Relaxed structures: Cmc21 Cs2S3(110) on I-42d CuGaSe2(101)

2 cells of Cs2S3(110) on 3 of CuGaSe2(101), with [1-10] along [11-1]; the film is strained by +1.6% and −4.3% in the plane and +0.8% along its normal. The learned potential PET-MAD placed the film on the substrate, for up to three pairs of terminations. DFT then relaxed up to 6 Å on each side of the interface, with the rest of the substrate held and the rest of the film rigid, and the same atoms of each slab alone.

The interface (24 Cs, 30 Cu, 30 Ga, 36 S and 60 Se atoms), relaxed in r2SCAN+rVV10:
180
Lattice="-2.7971 6.1885 0 -13.9858 -6.1885 0 0 0 57.6" pbc="T T F"
Se -15.368 -0.883 6.967
Se -9.774 -0.883 6.967
Se -4.179 -0.883 6.967
Se -12.672 -3.274 7.979
Se -9.874 2.914 7.979
Se -4.28 2.914 7.979
Ga -14.379 0.838 8.156
Ga -8.784 0.838 8.156
Ga -3.19 0.838 8.156
Ga -11.201 -1.532 8.752
Ga -5.606 -1.532 8.752
Ga -2.809 4.657 8.752
Se -12.502 0.423 9.531
Se -6.907 0.423 9.531
Se -1.313 0.423 9.531
Cu -13.873 -3.852 9.972
Cu -11.076 2.336 9.972
Cu -5.482 2.336 9.972
Se -15.382 -2.083 10.669
Se -9.787 -2.083 10.669
Se -6.99 4.105 10.669
Cu -14.018 -0.21 11.285
Cu -8.424 -0.21 11.285
Cu -2.829 -0.21 11.285
Se -12.592 -4.522 11.903
Se -9.795 1.666 11.903
Se -4.201 1.666 11.903
Ga -11.189 -2.662 12.544
Ga -8.392 3.527 12.544
Ga -2.797 3.527 12.544
Se -12.609 -0.798 13.168
Se -7.015 -0.798 13.168
Se -4.217 5.39 13.168
Ga -13.986 -5.124 13.792
Ga -11.189 1.065 13.792
Ga -5.594 1.065 13.792
Se -9.79 -3.251 14.435
Se -6.993 2.938 14.435
Se -1.399 2.938 14.435
Cu -13.986 -1.397 15.039
Cu -8.392 -1.397 15.039
Cu -5.594 4.791 15.039
Se -15.363 0.466 15.663
Se -9.768 0.466 15.663
Se -4.174 0.466 15.663
Cu -11.189 -3.859 16.287
Cu -8.392 2.329 16.287
Cu -2.797 2.329 16.287
Se -12.587 -2.006 16.891
Se -6.993 -2.006 16.891
Se -4.196 4.183 16.891
Ga -11.189 -0.133 17.534
Ga -5.594 -0.133 17.534
Ga -2.797 6.055 17.534
Se -12.609 1.73 18.158
Se -7.014 1.73 18.158
Se -1.42 1.73 18.158
Ga -13.986 -2.595 18.782
Ga -8.392 -2.595 18.782
Ga -5.594 3.593 18.782
Se -15.384 -0.722 19.425
Se -9.79 -0.722 19.425
Se -4.196 -0.722 19.425
Cu -13.986 1.131 20.029
Cu -8.392 1.131 20.029
Cu -2.797 1.131 20.029
Se -12.566 -3.194 20.653
Se -9.768 2.994 20.653
Se -4.174 2.994 20.653
Cu -11.189 -1.331 21.277
Cu -5.594 -1.331 21.277
Cu -2.797 4.858 21.277
Se -12.587 0.523 21.881
Se -6.993 0.523 21.881
Se -1.399 0.523 21.881
Ga -13.986 -3.793 22.525
Ga -11.189 2.396 22.525
Ga -5.594 2.396 22.525
Se -15.406 -1.93 23.148
Se -9.812 -1.93 23.148
Se -7.014 4.259 23.148
Ga -13.986 -0.066 23.772
Ga -8.392 -0.066 23.772
Ga -2.797 -0.066 23.772
Se -12.587 -4.382 24.415
Se -9.79 1.806 24.415
Se -4.196 1.806 24.415
Cu -11.189 -2.529 25.02
Cu -8.392 3.66 25.02
Cu -2.797 3.66 25.02
Se -12.566 -0.665 25.643
Se -6.971 -0.665 25.643
Se -4.174 5.523 25.643
Cu -14.029 -4.974 26.222
Cu -11.11 1.144 26.329
Cu -5.592 1.2 26.278
Se -9.726 -3.161 26.809
Se -1.434 3.04 26.867
Se -6.993 3.06 26.872
Ga -14.044 -1.261 27.459
Ga -5.608 4.926 27.495
Ga -8.323 -1.346 27.564
Se -12.625 -5.559 28.048
Se -9.635 0.624 28.164
Se -4.22 0.608 28.154
Ga -11.137 -3.738 28.67
Ga -2.781 2.489 28.832
Ga -8.166 2.475 28.914
Se -12.454 -1.751 29.253
Se -4.191 4.408 29.36
Se -6.989 -1.974 29.542
Cu -0.351 0.375 29.605
Cu -11.457 0.482 29.56
Cu -5.965 0.2 29.672
Cu -13.984 -3.054 30.25
Se -10.256 -4.48 30.704
Se -1.684 1.829 30.856
Se -7.03 1.879 30.923
Cu -10.837 2.621 30.976
Cu -5.355 3.471 31.271
Cs -10.878 -1.67 32.784
S -4.346 4.659 32.852
Cs -4.171 0.801 33.044
S -11.023 1.771 33.02
S -2.93 3.784 34.126
Cs -14.226 0.258 34.298
S -9.592 0.978 34.403
Cs -7.168 3.293 34.595
S -13.448 -3.143 34.998
S -6.533 -0.126 35.216
S -10.759 -0.019 35.783
S -3.83 2.963 35.806
Cs -1.483 0.296 35.954
Cs -8.55 -2.778 36.065
S -12.093 -3.323 36.575
S -5.105 -0.287 36.727
S -12.543 -5.074 37.631
S -5.554 -2.034 37.782
Cs -15.095 -2.471 38.106
Cs -8.102 0.623 38.106
Cs -12.135 0.231 38.975
Cs -5.142 3.325 38.975
S -9.621 -2.369 39.284
S -2.628 0.725 39.284
S -8.012 -3.13 40.381
S -1.019 -0.036 40.381
Cs -12.214 -3.905 41.046
Cs -5.222 -0.811 41.046
S -14.414 -1.124 41.4
S -7.421 1.97 41.4
S -11.599 2.032 42.01
S -4.606 5.126 42.01
Cs -9.46 -0.711 42.357
Cs -2.467 2.383 42.357
S -13.073 -1.23 42.993
S -6.08 1.864 42.993
S -13.539 -2.921 44.117
S -6.546 0.173 44.117
Cs -16.051 -0.355 44.442
Cs -9.058 2.739 44.442
Cs -10.295 -3.841 45.31
Cs -3.302 -0.747 45.31
S -10.577 -0.253 45.62
S -3.584 2.841 45.62
S -8.953 -1.005 46.706
S -1.96 2.089 46.706
Cs -13.139 -1.894 47.44
Cs -6.146 1.2 47.44
S -12.574 -5.359 47.65
S -5.581 -2.265 47.65
S -9.715 -2.059 48.336
S -2.722 1.035 48.336
Cs -10.532 1.288 48.759
Cs -3.539 4.382 48.759
S -14.085 0.782 49.289
S -7.092 3.876 49.289
Cs -14.099 -4.23 50.621
Cs -7.106 -1.136 50.621
S -14.664 -0.744 50.564
S -7.671 2.35 50.564

The strained slab of Cmc21 Cs2S3(110) alone (24 Cs and 36 S atoms), relaxed in r2SCAN+rVV10:
60
Lattice="-2.7971 6.1885 0 -13.9858 -6.1885 0 0 0 32" pbc="T T F"
Cs -10.929 -1.92 7.087
Cs -3.933 1.175 7.082
S -11.462 1.542 7.148
S -4.47 4.632 7.146
S -9.943 0.949 8.428
S -2.95 4.045 8.424
Cs -14.181 0.142 8.934
Cs -7.191 3.237 8.931
S -13.373 -3.222 9.345
S -6.38 -0.126 9.344
S -10.768 -0.047 10.061
S -3.777 3.051 10.058
Cs -8.538 -2.768 10.261
Cs -1.551 0.325 10.258
S -12.077 -3.356 10.975
S -5.084 -0.258 10.974
S -12.6 -5.067 12.058
S -5.602 -1.971 12.057
Cs -15.072 -2.479 12.403
Cs -8.079 0.615 12.403
Cs -12.113 0.223 13.272
Cs -5.12 3.317 13.272
S -9.598 -2.377 13.581
S -2.605 0.717 13.581
S -7.99 -3.138 14.678
S -0.997 -0.044 14.678
Cs -12.192 -3.913 15.343
Cs -5.199 -0.819 15.343
S -14.391 -1.132 15.697
S -7.398 1.962 15.697
S -11.577 2.023 16.306
S -4.584 5.118 16.306
Cs -9.438 -0.719 16.653
Cs -2.445 2.375 16.653
S -13.051 -1.239 17.289
S -6.058 1.855 17.289
S -13.516 -2.93 18.413
S -6.523 0.164 18.413
Cs -16.029 -0.364 18.738
Cs -9.036 2.731 18.738
Cs -10.272 -3.85 19.607
Cs -3.279 -0.756 19.607
S -10.555 -0.261 19.916
S -3.562 2.833 19.916
S -8.93 -1.014 21.003
S -1.937 2.081 21.003
Cs -13.117 -1.902 21.736
Cs -6.124 1.192 21.736
S -12.551 -5.368 21.947
S -5.559 -2.273 21.947
S -9.692 -2.068 22.633
S -2.699 1.026 22.633
Cs -10.509 1.279 23.056
Cs -3.517 4.374 23.056
S -14.062 0.773 23.585
S -7.069 3.868 23.585
Cs -14.076 -4.238 24.918
Cs -7.083 -1.144 24.918
S -14.641 -0.752 24.861
S -7.649 2.342 24.861

The interface (24 Cs, 30 Cu, 30 Ga, 36 S and 60 Se atoms), relaxed in r2SCAN+rVV10:
180
Lattice="-2.7971 6.1885 0 -13.9858 -6.1885 0 0 0 57.6" pbc="T T F"
Se -12.968 1.667 6.949
Se -7.374 1.667 6.949
Se -1.78 1.667 6.949
Cu -14.066 -5.806 7.639
Cu -11.269 0.382 7.639
Cu -5.675 0.382 7.639
Cu -14.308 -3.24 8.234
Cu -8.714 -3.24 8.234
Cu -5.917 2.949 8.234
Se -15.28 -0.962 8.532
Se -9.686 -0.962 8.532
Se -4.092 -0.962 8.532
Ga -13.901 1.01 9.04
Ga -8.307 1.01 9.04
Ga -2.712 1.01 9.04
Se -12.566 -3.348 9.785
Se -9.768 2.841 9.785
Se -4.174 2.84 9.785
Ga -11.184 -1.436 10.382
Ga -5.59 -1.436 10.382
Ga -2.793 4.752 10.382
Se -12.591 0.419 11.02
Se -6.996 0.419 11.02
Se -1.402 0.419 11.02
Cu -13.991 -3.923 11.624
Cu -11.194 2.265 11.624
Cu -5.6 2.265 11.624
Se -15.363 -2.063 12.247
Se -9.768 -2.063 12.247
Se -6.971 4.126 12.247
Cu -13.986 -0.2 12.871
Cu -8.392 -0.199 12.871
Cu -2.797 -0.199 12.871
Se -12.587 -4.535 13.475
Se -9.79 1.654 13.475
Se -4.196 1.654 13.475
Ga -11.189 -2.662 14.118
Ga -8.392 3.527 14.118
Ga -2.797 3.527 14.118
Se -12.609 -0.798 14.742
Se -7.015 -0.798 14.742
Se -4.217 5.39 14.742
Ga -13.986 -5.124 15.366
Ga -11.189 1.065 15.366
Ga -5.594 1.065 15.366
Se -9.79 -3.251 16.009
Se -6.993 2.938 16.009
Se -1.399 2.938 16.009
Cu -13.986 -1.397 16.614
Cu -8.392 -1.397 16.614
Cu -5.594 4.791 16.614
Se -15.363 0.466 17.237
Se -9.768 0.466 17.237
Se -4.174 0.466 17.237
Cu -11.189 -3.859 17.861
Cu -8.392 2.329 17.861
Cu -2.797 2.329 17.861
Se -12.587 -2.006 18.466
Se -6.993 -2.006 18.466
Se -4.196 4.183 18.466
Ga -11.189 -0.133 19.109
Ga -5.594 -0.133 19.109
Ga -2.797 6.055 19.109
Se -12.609 1.73 19.733
Se -7.014 1.73 19.733
Se -1.42 1.73 19.733
Ga -13.986 -2.595 20.356
Ga -8.392 -2.595 20.356
Ga -5.594 3.593 20.356
Se -15.384 -0.722 20.999
Se -9.79 -0.722 20.999
Se -4.196 -0.722 20.999
Cu -13.986 1.131 21.604
Cu -8.392 1.131 21.604
Cu -2.797 1.131 21.604
Se -12.566 -3.194 22.228
Se -9.768 2.994 22.228
Se -4.174 2.994 22.228
Cu -11.189 -1.331 22.851
Cu -5.594 -1.331 22.851
Cu -2.797 4.858 22.851
Se -12.587 0.523 23.456
Se -6.993 0.523 23.456
Se -1.399 0.523 23.456
Ga -13.986 -3.793 24.099
Ga -11.189 2.396 24.099
Ga -5.594 2.396 24.099
Se -15.406 -1.93 24.723
Se -9.812 -1.93 24.723
Se -7.014 4.259 24.723
Ga -13.986 -0.066 25.346
Ga -8.392 -0.066 25.346
Ga -2.797 -0.066 25.346
Se -12.54 -4.364 25.97
Se -9.802 1.806 26.001
Se -4.195 1.8 25.982
Cu -11.171 -2.493 26.637
Cu -8.41 3.668 26.602
Cu -2.767 3.621 26.673
Se -7.005 -0.661 27.227
Se -12.541 -0.614 27.233
Se -4.156 5.526 27.178
Cu -13.77 -5.163 27.862
Cu -5.553 1.141 27.859
Cu -11.211 1.283 27.908
Se -15.095 -3.179 28.266
Se -6.904 3.074 28.368
Se -9.842 -3.087 28.549
Ga -8.437 -1.191 29.129
Ga -2.791 -1.151 29.076
Ga -13.898 -1.202 29.183
Ga -3.128 2.704 29.363
Se -4.213 0.634 29.774
Se -9.86 0.669 29.82
Ga -8.74 2.738 29.792
Se -15.413 0.516 29.855
Ga -11.301 -3.736 30.449
Se -4.062 4.341 30.737
Se -6.912 -1.669 30.927
Se -12.822 -2.027 31.109
S -10.042 -4.311 32.338
Cs -10.143 -0.896 33.007
Cs -3.626 1.775 33.139
S -6.237 4.438 33.087
S -11.496 -4.056 33.887
Cs -3.071 5.822 34.342
Cs -9.86 2.827 34.432
S -4.718 -0.973 34.53
S -14.915 -3.133 35.051
S -7.828 0.01 35.232
S -10.532 -3.236 35.516
Cs -12.861 -0.488 35.869
S -3.581 -0.011 35.984
Cs -5.88 2.726 36.131
S -2.272 3.263 36.639
S -9.324 0.193 36.677
S -15.784 -1.151 37.65
S -8.915 1.947 37.732
Cs -13.284 -3.792 38.13
Cs -6.291 -0.698 38.13
Cs -9.251 -3.4 38.998
Cs -2.258 -0.306 38.998
S -11.765 -0.8 39.308
S -4.772 2.294 39.308
S -13.374 -0.039 40.405
S -6.381 3.055 40.405
Cs -9.171 0.736 41.069
Cs -2.178 3.83 41.069
S -13.965 -5.139 41.423
S -6.972 -2.045 41.423
S -12.584 0.988 42.033
S -5.591 4.082 42.033
Cs -11.926 -2.458 42.38
Cs -4.933 0.636 42.38
S -8.312 -1.938 43.016
S -1.32 1.156 43.016
S -14.84 -3.342 44.14
S -7.847 -0.247 44.14
Cs -15.125 0.281 44.465
Cs -8.132 3.375 44.465
Cs -11.091 0.673 45.334
Cs -4.098 3.767 45.334
S -10.809 -2.916 45.643
S -3.816 0.178 45.643
S -12.433 -2.164 46.729
S -5.44 0.931 46.729
Cs -8.247 -1.275 47.463
Cs -1.254 1.82 47.463
S -15.805 -0.904 47.674
S -8.812 2.191 47.674
S -11.671 -1.109 48.36
S -4.678 1.985 48.36
Cs -10.854 -4.457 48.782
Cs -3.861 -1.362 48.782
S -10.098 2.238 49.312
S -3.106 5.332 49.312
S -13.715 -5.519 50.588
S -6.722 -2.425 50.588
Cs -14.28 -2.033 50.645
Cs -7.287 1.061 50.645
